Relaxed structures: P21/m Bi2In4S9(001) on R-3m KLaO2(10-14)

2 cells of Bi2In4S9(001) on 3 of KLaO2(10-14), with [010] along [20-2-1]; the film is strained by −0.1% and −4.4% in the plane and +2.4% along its normal. The learned potential PET-MAD placed the film on the substrate, for up to three pairs of terminations. DFT then relaxed up to 6 Å on each side of the interface, with the rest of the substrate held and the rest of the film rigid, and the same atoms of each slab alone.

The strained slab of P21/m Bi2In4S9(001) alone (16 Bi, 32 In and 72 S atoms), relaxed in r2SCAN+rVV10:
120
Lattice="0 7.5034 0 -11.1099 0 0 0 0 44.8" pbc="T T F"
S -7.343 3.011 6.45
S -7.343 6.763 6.45
Bi -2.011 1.677 6.918
Bi -2.011 5.429 6.918
S -3.869 3.605 7.185
S -3.869 7.357 7.185
In -8.516 1.145 7.363
In -8.516 4.897 7.363
S -10.841 3.658 7.476
S -10.841 7.409 7.476
S -1.924 1.725 9.456
S -1.924 5.477 9.455
In -3.897 3.563 9.827
In -3.897 7.315 9.827
S -8.939 1.669 9.857
S -5.603 1.681 9.87
S -8.939 5.421 9.857
S -5.603 5.433 9.87
Bi -10.816 3.558 10.079
Bi -10.816 7.31 10.079
In -6.791 1.684 12.005
In -6.791 5.436 12.005
S -2.763 3.565 12.098
S -2.763 7.316 12.098
S -8.155 3.561 12.807
S -8.155 7.313 12.807
S -0.131 1.716 13.674
S -0.131 5.468 13.674
In -2.781 1.687 13.775
In -2.781 5.439 13.775
S -5.348 1.712 14.13
S -5.348 5.464 14.13
In -6.822 3.568 15.195
In -6.822 7.32 15.195
Bi -10.95 3.608 15.521
Bi -10.95 7.36 15.521
S -2.496 3.56 15.678
S -2.496 7.311 15.678
S -8.39 1.676 16.08
S -8.39 5.427 16.08
S -5.647 3.592 17.513
S -5.647 7.344 17.513
S -0.429 1.71 17.906
S -0.429 5.461 17.906
Bi -3.09 1.671 18.076
Bi -3.09 5.422 18.076
In -7.218 1.702 18.393
In -7.218 5.454 18.393
S -8.692 3.562 19.46
S -8.692 7.314 19.46
In -0.148 3.583 19.809
In -0.148 7.335 19.809
S -2.798 3.558 19.922
S -2.798 7.31 19.922
S -5.883 1.709 20.778
S -5.883 5.461 20.778
S -0.172 1.707 21.488
S -0.172 5.458 21.488
In -7.244 3.584 21.584
In -7.244 7.336 21.584
Bi -3.172 1.679 23.385
Bi -3.172 5.431 23.385
S -8.452 3.562 23.704
S -8.452 7.314 23.704
In -10.169 1.684 23.759
S -5.019 3.56 23.763
In -10.169 5.435 23.759
S -5.019 7.311 23.763
S -1.002 3.577 24.186
S -1.002 7.329 24.186
S -3.151 1.695 26
S -3.151 5.447 26
S -10.239 1.707 26.414
In -5.09 3.582 26.42
S -10.239 5.459 26.414
In -5.09 7.334 26.42
S -6.808 1.707 26.471
S -6.808 5.459 26.471
Bi -0.976 3.583 26.798
Bi -0.976 7.335 26.798
In -8.005 1.684 28.598
In -8.005 5.436 28.598
S -3.977 3.565 28.691
S -3.977 7.316 28.691
S -9.369 3.561 29.401
S -9.369 7.313 29.401
S -1.345 1.716 30.267
S -1.345 5.468 30.267
In -3.995 1.687 30.369
In -3.995 5.439 30.369
S -6.562 1.712 30.723
S -6.562 5.464 30.723
In -8.036 3.568 31.788
In -8.036 7.32 31.788
Bi -1.054 3.608 32.114
Bi -1.054 7.36 32.114
S -3.71 3.56 32.271
S -3.71 7.311 32.271
S -9.604 1.676 32.673
S -9.604 5.427 32.673
S -6.886 3.48 34.245
S -6.886 7.232 34.245
S -1.67 1.748 34.51
S -1.67 5.499 34.51
Bi -4.243 1.774 34.683
Bi -4.243 5.525 34.683
In -8.488 1.591 34.97
In -8.488 5.342 34.97
S -10.11 3.526 35.622
S -10.11 7.278 35.622
In -1.423 0.285 36.62
S -3.976 3.663 36.567
In -1.423 4.037 36.62
S -3.976 7.415 36.567
In -9.537 2.935 38.029
In -9.537 6.686 38.029
S -8.008 1.087 38.227
S -8.008 4.839 38.227
S -0.856 2.222 38.297
S -0.856 5.974 38.297

The interface (16 Bi, 32 In, 21 K, 21 La, 42 O and 72 S atoms), relaxed in r2SCAN+rVV10:
204
Lattice="0 7.5034 0 -11.1099 0 0 0 0 64" pbc="T T F"
K -11.106 4.115 6.756
K -7.402 4.115 6.756
K -3.699 4.115 6.756
La -7.407 0.26 6.916
La -3.704 0.26 6.916
La -0.001 0.26 6.916
O -9.26 6.309 6.851
O -5.557 6.309 6.851
O -1.853 6.309 6.851
O -9.259 1.926 7.101
O -5.556 1.926 7.101
O -1.853 1.926 7.101
O -11.108 0.546 9.251
O -7.404 0.546 9.251
O -3.701 0.546 9.251
La -9.261 2.17 9.457
La -5.558 2.17 9.457
La -1.855 2.17 9.457
K -9.257 5.883 9.518
K -5.553 5.883 9.518
K -1.85 5.883 9.518
O -7.408 3.742 9.697
O -3.704 3.742 9.697
O -0.001 3.742 9.697
O -9.258 2.35 11.932
O -5.555 2.35 11.932
O -1.852 2.35 11.932
K -7.407 0.192 12.127
K -3.703 0.192 12.127
K 0 0.192 12.127
La -7.407 3.944 12.127
La -3.703 3.944 12.127
La 0 3.944 12.127
O -9.258 5.538 12.322
O -5.555 5.538 12.322
O -1.852 5.538 12.322
O -7.407 4.178 14.567
O -3.703 4.178 14.567
O 0 4.178 14.567
K -9.258 2.02 14.762
K -5.555 2.02 14.762
K -1.852 2.02 14.762
La -9.258 5.772 14.762
La -5.555 5.772 14.762
La -1.852 5.772 14.762
O -7.407 7.366 14.958
O -3.703 7.366 14.958
O 0 7.366 14.958
O -9.258 6.005 17.202
O -5.555 6.005 17.202
O -1.852 6.005 17.202
La -7.407 0.096 17.398
La -3.703 0.096 17.398
La 0 0.096 17.398
K -7.407 3.848 17.398
K -3.703 3.848 17.398
K 0 3.848 17.398
O -9.258 1.69 17.593
O -5.555 1.69 17.593
O -1.852 1.69 17.593
O -11.102 0.284 19.84
O -7.407 0.277 19.845
O -3.715 0.323 19.827
K -1.875 5.627 19.919
La -1.869 1.897 20.009
K -9.233 5.632 20.002
La -9.242 1.855 20.124
La -5.56 1.88 20.083
K -5.58 5.641 20.061
O -11.058 3.498 20.291
O -3.733 3.484 20.26
O -7.441 3.498 20.454
O -1.863 2.103 22.345
O -1.823 5.204 22.418
O -9.287 2.083 22.501
O -5.532 2.104 22.475
La -0.124 3.637 22.644
La -3.673 3.797 22.635
K -0.173 7.41 22.629
O -5.591 5.155 22.669
La -7.304 3.604 22.837
K -3.641 7.455 22.786
K -7.148 7.445 23.074
O -9.396 5.062 23.634
S -1.683 0.108 25.347
S -1.7 3.824 25.355
Bi -9.726 5.792 25.609
S -7.295 2.067 25.838
S -7.155 5.868 25.92
Bi -9.884 1.954 26.091
In -2.758 1.959 26.624
In -2.71 5.748 26.606
S -4.451 0.127 27.444
S -4.436 3.897 27.393
S -9.768 4.013 27.609
In -7.049 3.942 27.723
In -7.109 0.172 27.823
S -9.723 0.26 27.959
S -1.649 2.018 28.941
S -1.641 5.749 28.937
S -7.004 2.088 29.458
S -7.073 5.767 29.492
In -3.103 0.127 29.609
In -3.137 3.885 29.592
Bi -10.098 2.014 31.417
Bi -10.098 5.766 31.417
S -4.268 0.145 31.736
S -4.268 3.897 31.736
S -0.835 0.143 31.795
In -5.985 2.018 31.791
S -0.835 3.895 31.795
In -5.985 5.77 31.791
S -7.928 0.16 32.218
S -7.928 3.912 32.218
S -10.076 2.03 34.032
S -10.076 5.782 34.032
S -6.055 2.042 34.447
S -6.055 5.794 34.447
In -0.905 0.166 34.452
S -2.624 2.042 34.503
In -0.905 3.917 34.452
S -2.624 5.793 34.503
Bi -7.902 0.166 34.83
Bi -7.902 3.918 34.83
In -3.821 2.019 36.63
In -3.821 5.771 36.63
S -10.902 0.148 36.723
S -10.902 3.899 36.723
S -5.185 0.144 37.433
S -5.185 3.896 37.433
S -8.271 2.051 38.299
S -8.271 5.803 38.299
In -10.92 2.022 38.401
In -10.92 5.774 38.401
S -2.378 2.047 38.755
S -2.378 5.798 38.755
In -3.852 0.151 39.82
In -3.852 3.903 39.82
Bi -7.979 0.191 40.147
Bi -7.979 3.943 40.147
S -10.636 0.143 40.303
S -10.636 3.894 40.303
S -5.42 2.01 40.705
S -5.42 5.762 40.705
S -2.677 0.175 42.138
S -2.677 3.927 42.138
S -8.569 2.045 42.531
S -8.569 5.796 42.531
Bi -0.12 2.005 42.701
Bi -0.12 5.757 42.701
In -4.248 2.037 43.018
In -4.248 5.789 43.018
S -5.722 0.145 44.085
S -5.722 3.897 44.085
In -8.288 0.166 44.435
In -8.288 3.918 44.435
S -10.938 0.141 44.547
S -10.938 3.893 44.547
S -2.913 2.044 45.403
S -2.913 5.796 45.403
S -8.312 2.041 46.114
S -8.312 5.793 46.114
In -4.274 0.167 46.21
In -4.274 3.919 46.21
Bi -0.202 2.014 48.01
Bi -0.202 5.766 48.01
S -5.482 0.145 48.33
S -5.482 3.897 48.33
S -2.049 0.143 48.388
In -7.199 2.018 48.384
S -2.049 3.895 48.388
In -7.199 5.77 48.384
S -9.142 0.16 48.811
S -9.142 3.912 48.811
S -0.18 2.03 50.625
S -0.18 5.782 50.625
In -2.119 0.166 51.045
S -7.269 2.042 51.04
In -2.119 3.917 51.045
S -7.269 5.794 51.04
S -3.838 2.042 51.096
S -3.838 5.793 51.096
Bi -9.116 0.166 51.423
Bi -9.116 3.918 51.423
In -4.312 2.034 53.547
In -4.312 5.786 53.547
S -1.93 0.164 53.613
S -1.93 3.916 53.613
S -5.968 0.16 53.928
S -5.968 3.912 53.928
S -9.69 2.038 54.086
S -9.69 5.79 54.086
In -1.032 2.037 55.229
In -1.032 5.788 55.229
Bi -8.871 0.164 55.784
Bi -8.871 3.916 55.784
S -3.577 2.037 56.108
S -3.577 5.788 56.108
In -5.38 0.163 56.407
In -5.38 3.915 56.407
S -0.178 0.162 56.811
S -0.178 3.914 56.811
S -6.883 2.037 57.297
S -6.883 5.788 57.297

The strained slab of P21/m Bi2In4S9(001) alone (16 Bi, 32 In and 72 S atoms), relaxed in r2SCAN+rVV10:
120
Lattice="0 7.5034 0 -11.1099 0 0 0 0 44.8" pbc="T T F"
S -1.314 0.028 6.523
S -1.314 3.779 6.522
S -8.018 1.908 7.003
S -8.018 5.66 7.003
In -2.812 1.904 7.399
In -2.812 5.655 7.399
S -4.609 0.029 7.721
S -4.61 3.78 7.721
Bi -10.434 1.907 8.036
Bi -10.433 5.658 8.036
In -7.152 0.033 8.581
In -7.152 3.784 8.581
S -9.615 0.03 9.731
S -9.616 3.782 9.731
S -2.201 1.901 9.882
S -2.201 5.653 9.882
S -6.268 1.908 10.198
S -6.268 5.66 10.198
In -3.859 0.024 10.274
In -3.859 3.776 10.274
Bi -10.184 1.896 12.397
Bi -10.184 5.648 12.397
S -4.354 0.027 12.717
S -4.354 3.779 12.717
S -0.921 0.025 12.776
In -6.071 1.9 12.772
S -0.921 3.776 12.776
In -6.071 5.652 12.772
S -8.014 0.042 13.199
S -8.014 3.794 13.199
S -10.162 1.912 15.012
S -10.162 5.663 15.012
In -0.992 0.048 15.433
S -6.141 1.924 15.427
In -0.991 3.799 15.433
S -6.141 5.676 15.427
S -2.71 1.924 15.484
S -2.71 5.675 15.484
Bi -7.988 0.048 15.811
Bi -7.988 3.8 15.811
In -3.907 1.901 17.611
In -3.907 5.653 17.611
S -10.989 0.03 17.704
S -10.989 3.781 17.704
S -5.271 0.026 18.413
S -5.271 3.778 18.413
S -8.357 1.933 19.28
S -8.357 5.685 19.28
In -11.007 1.904 19.381
In -11.007 5.655 19.381
S -2.464 1.929 19.736
S -2.464 5.68 19.736
In -3.938 0.033 20.801
In -3.938 3.785 20.801
Bi -8.066 0.073 21.127
Bi -8.066 3.825 21.127
S -10.722 0.025 21.284
S -10.722 3.776 21.284
S -5.506 1.892 21.686
S -5.506 5.644 21.686
S -2.763 0.057 23.119
S -2.763 3.809 23.119
S -8.655 1.926 23.512
S -8.655 5.678 23.512
Bi -0.206 1.887 23.682
Bi -0.206 5.639 23.682
In -4.334 1.919 23.999
In -4.334 5.671 23.999
S -5.808 0.027 25.066
S -5.808 3.779 25.066
In -8.374 0.048 25.415
In -8.374 3.8 25.415
S -11.024 0.023 25.528
S -11.024 3.775 25.528
S -2.999 1.926 26.383
S -2.999 5.677 26.383
S -8.398 1.923 27.094
S -8.398 5.675 27.094
In -4.36 0.049 27.19
In -4.36 3.801 27.19
Bi -0.288 1.896 28.99
Bi -0.288 5.648 28.99
S -5.568 0.027 29.31
S -5.568 3.779 29.31
S -2.135 0.025 29.369
In -7.285 1.9 29.365
S -2.135 3.776 29.369
In -7.285 5.652 29.365
S -9.228 0.042 29.792
S -9.228 3.794 29.792
S -0.267 1.912 31.605
S -0.267 5.663 31.605
In -2.205 0.048 32.026
S -7.355 1.924 32.02
In -2.205 3.799 32.026
S -7.355 5.676 32.02
S -3.924 1.924 32.077
S -3.924 5.675 32.077
Bi -9.202 0.048 32.404
Bi -9.202 3.8 32.404
In -4.399 1.916 34.528
In -4.399 5.668 34.528
S -2.016 0.046 34.594
S -2.016 3.797 34.594
S -6.054 0.042 34.908
S -6.054 3.794 34.908
S -9.776 1.92 35.066
S -9.776 5.672 35.066
In -1.118 1.919 36.21
In -1.118 5.67 36.21
Bi -8.957 0.046 36.765
Bi -8.957 3.798 36.765
S -3.663 1.918 37.088
S -3.663 5.67 37.088
In -5.466 0.045 37.387
In -5.466 3.796 37.387
S -0.264 0.044 37.791
S -0.264 3.795 37.791
S -6.969 1.919 38.278
S -6.969 5.67 38.278

The interface (16 Bi, 32 In, 21 K, 21 La, 42 O and 72 S atoms), relaxed in r2SCAN+rVV10:
204
Lattice="0 7.5034 0 -11.1099 0 0 0 0 71.68" pbc="T T F"
K -11.106 4.115 7.752
K -7.402 4.115 7.752
K -3.699 4.115 7.752
O -9.26 6.309 7.848
O -5.557 6.309 7.848
O -1.853 6.309 7.848
La -7.407 0.26 7.913
La -3.704 0.26 7.913
La -0.001 0.26 7.913
O -9.259 1.926 8.098
O -5.556 1.926 8.098
O -1.853 1.926 8.098
O -11.108 0.546 10.247
O -7.404 0.546 10.247
O -3.701 0.546 10.247
La -9.261 2.17 10.453
La -5.558 2.17 10.453
La -1.855 2.17 10.453
K -9.257 5.883 10.514
K -5.553 5.883 10.514
K -1.85 5.883 10.514
O -7.408 3.742 10.694
O -3.704 3.742 10.694
O -0.001 3.742 10.694
O -9.258 2.35 12.928
O -5.555 2.35 12.928
O -1.852 2.35 12.928
K -7.407 0.192 13.124
K -3.703 0.192 13.124
K 0 0.192 13.124
La -7.407 3.944 13.124
La -3.703 3.944 13.124
La 0 3.944 13.124
O -9.258 5.538 13.319
O -5.555 5.538 13.319
O -1.852 5.538 13.319
O -7.407 4.178 15.563
O -3.703 4.178 15.563
O 0 4.178 15.563
K -9.258 2.02 15.759
K -5.555 2.02 15.759
K -1.852 2.02 15.759
La -9.258 5.772 15.759
La -5.555 5.772 15.759
La -1.852 5.772 15.759
O -7.407 7.366 15.954
O -3.703 7.366 15.954
O 0 7.366 15.954
O -9.258 6.005 18.199
O -5.555 6.005 18.199
O -1.852 6.005 18.199
La -7.407 0.096 18.394
La -3.703 0.096 18.394
La 0 0.096 18.394
K -7.407 3.848 18.394
K -3.703 3.848 18.394
K 0 3.848 18.394
O -9.258 1.69 18.59
O -5.555 1.69 18.59
O -1.852 1.69 18.59
O -7.407 0.324 20.832
O -3.697 0.313 20.837
O -0.001 0.311 20.847
La -9.242 1.879 21.047
K -9.228 5.662 20.995
K -5.553 5.658 21.003
La -5.553 1.899 21.057
La -1.867 1.893 21.065
K -1.874 5.67 21.055
O -7.415 3.509 21.281
O -3.683 3.51 21.296
O -0.006 3.538 21.291
O -9.274 2.14 23.43
O -5.574 2.152 23.421
O -1.834 2.153 23.447
La -11.053 3.74 23.589
La -7.402 3.792 23.625
O -9.273 5.241 23.631
O -5.562 5.223 23.605
La -3.763 3.734 23.695
K -3.797 7.44 23.736
K -11.024 7.451 23.657
K -7.368 7.458 23.875
O -1.856 5.303 23.994
Bi -1.523 5.53 26.408
Bi -1.432 1.792 26.657
S -3.234 3.632 26.808
S -3.199 7.437 26.789
S -0.611 1.766 29.006
S -0.722 5.505 28.976
S -3.841 1.755 30.117
S -3.947 5.507 30.132
In -2.112 3.684 30.174
In -2.11 7.336 30.16
S -0.791 3.616 32.242
S -0.797 7.38 32.238
In -4.881 1.746 32.326
In -4.927 5.498 32.349
S -6.312 3.604 33.008
S -6.313 7.391 33.008
S -9.336 1.766 33.9
S -9.331 5.518 33.899
In -0.827 5.495 33.948
In -0.832 1.741 33.956
S -3.417 1.745 34.365
S -3.422 5.497 34.363
In -4.946 3.617 35.401
In -4.946 7.369 35.401
Bi -9.074 3.657 35.728
Bi -9.074 7.408 35.728
S -0.62 3.608 35.884
S -0.62 7.36 35.884
S -6.514 1.724 36.286
S -6.514 5.476 36.286
S -3.771 3.64 37.719
S -3.771 7.392 37.719
S -9.663 1.758 38.112
S -9.663 5.51 38.112
Bi -1.214 1.719 38.282
Bi -1.214 5.471 38.282
In -5.342 1.751 38.599
In -5.342 5.503 38.599
S -6.816 3.611 39.666
S -6.816 7.362 39.666
In -9.382 3.632 40.016
In -9.382 7.383 40.016
S -0.922 3.607 40.128
S -0.922 7.359 40.128
S -4.007 1.758 40.984
S -4.007 5.509 40.984
S -9.406 1.755 41.695
S -9.406 5.507 41.695
In -5.368 3.633 41.791
In -5.368 7.385 41.791
Bi -1.296 1.728 43.591
Bi -1.296 5.48 43.591
S -6.576 3.61 43.911
S -6.576 7.362 43.911
In -8.293 1.732 43.965
S -3.143 3.608 43.969
In -8.293 5.484 43.965
S -3.143 7.36 43.969
S -10.236 3.626 44.392
S -10.236 7.378 44.392
S -1.275 1.744 46.206
S -1.275 5.495 46.206
S -8.363 1.756 46.621
In -3.213 3.631 46.626
S -8.363 5.507 46.621
In -3.213 7.383 46.626
S -4.932 1.756 46.677
S -4.932 5.507 46.677
Bi -10.21 3.632 47.005
Bi -10.21 7.383 47.005
In -6.129 1.733 48.804
In -6.129 5.484 48.804
S -2.101 3.613 48.897
S -2.101 7.365 48.897
S -7.493 3.61 49.607
S -7.493 7.361 49.607
S -10.579 1.765 50.473
S -10.579 5.517 50.473
In -2.119 1.736 50.575
In -2.119 5.487 50.575
S -4.686 1.761 50.93
S -4.686 5.512 50.93
In -6.16 3.617 51.994
In -6.16 7.369 51.994
Bi -10.288 3.657 52.321
Bi -10.288 7.408 52.321
S -1.834 3.608 52.477
S -1.834 7.36 52.477
S -7.728 1.724 52.879
S -7.728 5.476 52.879
S -4.985 3.64 54.312
S -4.985 7.392 54.312
S -10.877 1.758 54.705
S -10.877 5.51 54.705
Bi -2.428 1.719 54.875
Bi -2.428 5.471 54.875
In -6.556 1.751 55.193
In -6.556 5.503 55.193
S -8.03 3.611 56.259
S -8.03 7.362 56.259
In -10.631 3.628 56.641
In -10.631 7.38 56.641
S -2.135 3.607 56.696
S -2.135 7.358 56.696
S -5.143 1.744 57.575
S -5.143 5.496 57.575
S -10.663 1.748 58.348
In -6.531 3.62 58.28
S -10.663 5.5 58.348
In -6.531 7.372 58.28
In -9.361 1.745 60.449
In -9.361 5.497 60.449
S -7.596 3.623 60.458
S -7.596 7.374 60.458
S -10.902 3.621 61.54
S -10.902 7.373 61.54
S -8.348 1.742 63.589
S -8.348 5.494 63.589
Bi -10.049 3.619 63.91
Bi -10.049 7.371 63.91

The strained slab of P21/m Bi2In4S9(001) alone (16 Bi, 32 In and 72 S atoms), relaxed in r2SCAN+rVV10:
120
Lattice="0 7.5034 0 -11.1099 0 0 0 0 50.4" pbc="T T F"
Bi -1.422 1.731 6.597
Bi -1.421 5.483 6.596
S -3.134 3.608 6.842
S -3.135 7.359 6.842
S -0.582 1.731 8.96
S -0.581 5.483 8.959
S -3.878 1.731 10.035
S -3.879 5.482 10.035
In -2.119 3.607 10.067
In -2.119 7.359 10.067
S -0.796 3.604 12.14
S -0.796 7.356 12.14
In -4.894 1.73 12.247
In -4.894 5.482 12.247
S -6.306 3.606 12.91
S -6.306 7.358 12.91
S -9.331 1.752 13.8
S -9.331 5.504 13.8
In -0.825 1.726 13.857
In -0.826 5.478 13.857
S -3.413 1.732 14.275
S -3.413 5.484 14.274
In -4.945 3.604 15.304
In -4.945 7.356 15.304
Bi -9.072 3.644 15.63
Bi -9.072 7.396 15.63
S -0.619 3.596 15.787
S -0.619 7.347 15.787
S -6.513 1.712 16.188
S -6.513 5.463 16.188
S -3.769 3.628 17.621
S -3.769 7.38 17.621
S -9.662 1.746 18.014
S -9.662 5.497 18.014
Bi -1.213 1.706 18.184
Bi -1.213 5.458 18.184
In -5.341 1.738 18.502
In -5.341 5.49 18.502
S -6.815 3.598 19.568
S -6.815 7.35 19.568
In -9.381 3.619 19.918
In -9.381 7.371 19.918
S -0.921 3.594 20.03
S -0.921 7.346 20.03
S -4.006 1.745 20.886
S -4.006 5.497 20.886
S -9.404 1.742 21.597
S -9.404 5.494 21.597
In -5.366 3.62 21.693
In -5.366 7.372 21.693
Bi -1.295 1.715 23.493
Bi -1.295 5.467 23.493
S -6.575 3.598 23.813
S -6.575 7.35 23.813
In -8.292 1.72 23.867
S -3.142 3.596 23.871
In -8.292 5.471 23.867
S -3.142 7.347 23.871
S -10.235 3.613 24.295
S -10.235 7.365 24.295
S -1.273 1.731 26.108
S -1.273 5.483 26.108
S -8.361 1.743 26.523
In -3.212 3.618 26.529
S -8.361 5.495 26.523
In -3.212 7.37 26.529
S -4.931 1.743 26.58
S -4.931 5.495 26.58
Bi -10.209 3.619 26.907
Bi -10.209 7.371 26.907
In -6.128 1.72 28.707
In -6.128 5.472 28.707
S -2.099 3.6 28.8
S -2.099 7.352 28.8
S -7.492 3.597 29.509
S -7.492 7.349 29.509
S -10.578 1.752 30.375
S -10.578 5.504 30.375
In -2.117 1.723 30.477
In -2.117 5.475 30.477
S -4.685 1.748 30.832
S -4.685 5.5 30.832
In -6.159 3.604 31.897
In -6.159 7.356 31.897
Bi -10.286 3.644 32.223
Bi -10.286 7.396 32.223
S -1.833 3.596 32.38
S -1.833 7.347 32.38
S -7.727 1.712 32.781
S -7.727 5.463 32.781
S -4.984 3.628 34.214
S -4.984 7.38 34.214
S -10.876 1.746 34.607
S -10.876 5.497 34.607
Bi -2.427 1.706 34.778
Bi -2.427 5.458 34.778
In -6.555 1.738 35.095
In -6.555 5.49 35.095
S -8.029 3.598 36.161
S -8.029 7.35 36.161
In -10.63 3.615 36.543
In -10.63 7.367 36.543
S -2.134 3.594 36.598
S -2.134 7.346 36.598
S -5.141 1.732 37.478
S -5.141 5.484 37.478
In -6.53 3.608 38.183
In -6.53 7.359 38.183
S -10.662 1.736 38.25
S -10.662 5.487 38.25
In -9.359 1.733 40.351
S -7.594 3.61 40.36
In -9.359 5.484 40.351
S -7.594 7.362 40.36
S -10.901 3.609 41.442
S -10.901 7.36 41.442
S -8.346 1.73 43.491
S -8.346 5.481 43.491
Bi -10.048 3.606 43.812
Bi -10.048 7.358 43.812
